Relaxed structures: Fm-3m SrF2(111) on Pnma BaI2(001)

7 cells of SrF2(111) on 2 of BaI2(001), with [12-3] along [1-10]; the film is strained by −2.1% and −4.9% in the plane and +3.4% along its normal. The learned potential PET-MAD placed the film on the substrate, for up to three pairs of terminations. DFT then relaxed up to 6 Å on each side of the interface, with the rest of the substrate held and the rest of the film rigid, and the same atoms of each slab alone.

The interface (16 Ba, 84 F, 32 I and 42 Sr atoms), relaxed in r2SCAN+rVV10:
174
Lattice="5.2851 8.8954 0 -5.2851 8.8954 0 0 0 56" pbc="T T F"
I -1.33 8.767 7.559
I 3.955 8.767 7.559
I 1.316 3.152 8.367
Ba -3.974 6.72 8.417
Ba 1.312 6.72 8.417
I 1.316 12.047 8.367
I -1.331 5.596 10.224
I -1.331 14.492 10.224
Ba -1.334 11.037 10.52
Ba 3.952 11.037 10.52
I -3.967 8.65 11.265
I 1.318 8.65 11.265
I 1.321 4.21 12.959
I 1.321 13.105 12.959
Ba -1.321 6.655 13.475
Ba -1.321 15.551 13.475
I -1.321 10.17 14.007
I 3.964 10.17 14.007
I -3.964 7.62 15.503
I 1.321 7.62 15.503
Ba 1.321 2.24 16.036
Ba 1.321 11.135 16.036
I -1.321 4.686 16.552
I -1.321 13.581 16.552
I -1.321 9.133 18.307
I 3.964 9.133 18.307
Ba -3.964 6.688 18.823
Ba 1.321 6.688 18.823
I 1.321 3.173 19.355
I 1.321 12.068 19.355
I -1.321 5.723 20.851
I -1.321 14.618 20.851
Ba -1.321 11.103 21.384
Ba 3.964 11.103 21.384
I -3.964 8.657 21.9
I 1.321 8.657 21.9
I 1.324 4.195 23.596
I 1.294 13.026 23.582
Ba -1.299 15.494 24.245
Ba -1.39 6.556 24.279
I 3.945 10.014 24.647
I -1.351 9.986 24.661
Ba 1.304 2.236 26.544
I 1.323 7.442 26.535
I -4.027 7.571 26.507
Ba 1.287 10.932 26.539
I -1.431 4.371 27.082
I -1.189 13.275 27.079
F -3.175 11.524 28.888
F 0.783 10.093 29.084
F -0.838 2.138 29.431
F 3.807 7.403 29.495
F -3.026 8.624 29.526
F 1.499 13.654 29.535
F 0.013 6.067 29.616
Sr -2.248 6.479 30.221
Sr 1.539 7.752 30.173
Sr 0.637 3.9 30.328
Sr -1.577 10.306 30.293
Sr -0.678 14.209 30.28
Sr 0.03 0.135 30.364
Sr 2.254 11.584 30.401
F 2.332 5.489 31.09
F -0.68 8.263 31.139
F 2.973 9.44 31.235
F -0.094 11.993 31.16
F 0.805 15.799 31.249
F -1.538 4.339 31.266
F -3.765 10.733 31.339
F 0.712 3.964 32.849
F -2.264 6.509 32.8
F 1.495 7.719 32.769
F -1.531 10.304 32.832
F -0.77 14.128 32.82
F -0.044 0.134 32.855
F 2.204 11.576 32.857
Sr 2.256 5.628 33.702
Sr -0.753 8.175 33.696
Sr 2.994 9.432 33.737
Sr -0.033 11.995 33.739
Sr 0.758 15.803 33.739
Sr -1.528 4.377 33.752
Sr -3.792 10.719 33.766
F -0.755 2.237 34.635
F 0 6.049 34.635
F 3.775 7.32 34.635
F -3.02 8.591 34.635
F 0.755 9.861 34.635
F -2.265 12.403 34.635
F 1.511 13.674 34.635
F -1.54 4.376 36.28
F 2.235 5.647 36.28
F -0.785 8.188 36.28
F 2.99 9.459 36.28
F -3.805 10.73 36.28
F -0.03 12.001 36.28
F 0.725 15.813 36.28
Sr -0.77 2.248 37.181
Sr -0.015 6.06 37.181
Sr 3.76 7.331 37.181
Sr -3.035 8.602 37.181
Sr 0.74 9.873 37.181
Sr -2.28 12.414 37.181
Sr 1.495 13.685 37.181
F 0.001 0.119 38.083
F 0.755 3.931 38.083
F -2.265 6.473 38.083
F 1.511 7.743 38.083
F -1.51 10.285 38.083
F 2.265 11.556 38.083
F -0.755 14.097 38.083
F -0.785 2.258 39.727
F -0.03 6.07 39.727
F 3.745 7.341 39.727
F -3.05 8.612 39.727
F 0.725 9.883 39.727
F -2.295 12.424 39.727
F 1.48 13.695 39.727
Sr -0.015 0.13 40.629
Sr 0.74 3.942 40.629
Sr -2.28 6.484 40.629
Sr 1.495 7.755 40.629
Sr -1.525 10.296 40.629
Sr 2.25 11.567 40.629
Sr -0.77 14.108 40.629
F -1.51 4.355 41.531
F 2.265 5.625 41.531
F -0.755 8.167 41.531
F 3.021 9.438 41.531
F -3.775 10.708 41.531
F 0 11.979 41.531
F 0.755 15.791 41.531
F -0.03 0.14 43.175
F 0.725 3.952 43.175
F -2.295 6.494 43.175
F 1.48 7.765 43.175
F -1.54 10.306 43.175
F 2.235 11.577 43.175
F -0.785 14.118 43.175
Sr -1.528 4.366 44.081
Sr 2.247 5.637 44.081
Sr -0.773 8.178 44.081
Sr 3.002 9.449 44.081
Sr -3.793 10.72 44.081
Sr -0.018 11.991 44.081
Sr 0.737 15.803 44.081
F -0.752 2.237 44.986
F 0.003 6.049 44.986
F 3.778 7.32 44.986
F -3.017 8.591 44.986
F 0.758 9.862 44.986
F -2.262 12.403 44.986
F 1.513 13.674 44.986
F -1.54 4.374 46.6
F 2.235 5.645 46.6
F -0.785 8.186 46.6
F 2.99 9.457 46.6
F -3.805 10.728 46.6
F -0.03 11.998 46.6
F 0.725 15.811 46.6
Sr -0.771 2.246 47.515
Sr -0.016 6.058 47.515
Sr 3.759 7.329 47.515
Sr -3.036 8.6 47.515
Sr 0.739 9.87 47.515
Sr -2.281 12.412 47.515
Sr 1.494 13.683 47.515
F -0.003 0.122 48.418
F 0.752 3.934 48.418
F -2.268 6.476 48.418
F 1.507 7.747 48.418
F -1.513 10.288 48.418
F 2.262 11.559 48.418
F -0.758 14.101 48.418

The strained slab of Fm-3m SrF2(111) alone (84 F and 42 Sr atoms), relaxed in r2SCAN+rVV10:
126
Lattice="5.2851 8.8954 0 -5.2851 8.8954 0 0 0 33.6" pbc="T T F"
F -0.786 2.233 7.291
F -0.031 6.045 7.289
F 3.743 7.316 7.287
F -3.052 8.587 7.29
F 0.725 9.855 7.291
F -2.298 12.397 7.289
F 1.479 13.669 7.288
Sr -0.022 0.107 8.194
Sr 0.733 3.92 8.195
Sr -2.288 6.461 8.194
Sr 1.488 7.732 8.193
Sr -1.531 10.274 8.194
Sr 2.243 11.544 8.195
Sr -0.778 14.085 8.19
F -1.516 4.335 9.106
F 2.26 5.606 9.105
F -0.761 8.146 9.106
F 3.014 9.416 9.106
F -3.78 10.688 9.106
F -0.006 11.96 9.106
F 0.748 15.77 9.105
F -0.038 0.121 10.718
F 0.717 3.933 10.718
F -2.304 6.475 10.718
F 1.471 7.746 10.719
F -1.548 10.287 10.718
F 2.227 11.558 10.718
F -0.794 14.099 10.719
Sr -1.533 4.347 11.625
Sr 2.242 5.618 11.624
Sr -0.778 8.159 11.624
Sr 2.997 9.43 11.624
Sr -3.798 10.7 11.624
Sr -0.024 11.972 11.624
Sr 0.731 15.783 11.623
F -0.762 2.219 12.529
F -0.007 6.031 12.529
F 3.768 7.302 12.529
F -3.027 8.573 12.529
F 0.748 9.844 12.529
F -2.272 12.385 12.529
F 1.503 13.656 12.529
F -1.548 4.358 14.174
F 2.227 5.629 14.174
F -0.793 8.171 14.174
F 2.983 9.441 14.174
F -3.813 10.712 14.174
F -0.038 11.983 14.174
F 0.717 15.795 14.174
Sr -0.777 2.23 15.076
Sr -0.022 6.043 15.076
Sr 3.753 7.313 15.076
Sr -3.042 8.584 15.076
Sr 0.733 9.855 15.076
Sr -2.287 12.396 15.076
Sr 1.488 13.667 15.076
F -0.007 0.101 15.977
F 0.748 3.913 15.977
F -2.272 6.455 15.977
F 1.503 7.726 15.977
F -1.517 10.267 15.977
F 2.258 11.538 15.977
F -0.762 14.079 15.977
F -0.793 2.24 17.622
F -0.038 6.053 17.622
F 3.737 7.323 17.622
F -3.058 8.594 17.622
F 0.717 9.865 17.622
F -2.303 12.406 17.622
F 1.472 13.677 17.622
Sr -0.022 0.112 18.524
Sr 0.733 3.925 18.524
Sr -2.287 6.466 18.524
Sr 1.488 7.737 18.524
Sr -1.532 10.278 18.524
Sr 2.243 11.549 18.524
Sr -0.777 14.091 18.524
F -1.517 4.337 19.425
F 2.258 5.608 19.425
F -0.762 8.149 19.425
F 3.013 9.42 19.425
F -3.782 10.691 19.425
F -0.007 11.961 19.425
F 0.748 15.774 19.425
F -0.038 0.122 21.07
F 0.717 3.934 21.07
F -2.303 6.476 21.07
F 1.472 7.747 21.07
F -1.548 10.288 21.07
F 2.227 11.559 21.07
F -0.793 14.101 21.07
Sr -1.536 4.348 21.975
Sr 2.239 5.619 21.975
Sr -0.781 8.161 21.975
Sr 2.994 9.431 21.975
Sr -3.801 10.702 21.975
Sr -0.026 11.973 21.975
Sr 0.729 15.785 21.975
F -0.759 2.219 22.881
F -0.004 6.032 22.881
F 3.771 7.303 22.881
F -3.024 8.573 22.881
F 0.751 9.844 22.881
F -2.269 12.386 22.881
F 1.506 13.656 22.881
F -1.547 4.356 24.495
F 2.228 5.627 24.495
F -0.792 8.168 24.495
F 2.983 9.439 24.495
F -3.812 10.71 24.495
F -0.037 11.981 24.495
F 0.718 15.793 24.495
Sr -0.779 2.228 25.409
Sr -0.024 6.04 25.409
Sr 3.751 7.311 25.409
Sr -3.044 8.582 25.409
Sr 0.731 9.853 25.409
Sr -2.289 12.394 25.409
Sr 1.486 13.665 25.409
F -0.01 0.104 26.313
F 0.745 3.917 26.313
F -2.275 6.458 26.313
F 1.5 7.729 26.313
F -1.52 10.27 26.313
F 2.255 11.541 26.313
F -0.765 14.083 26.313
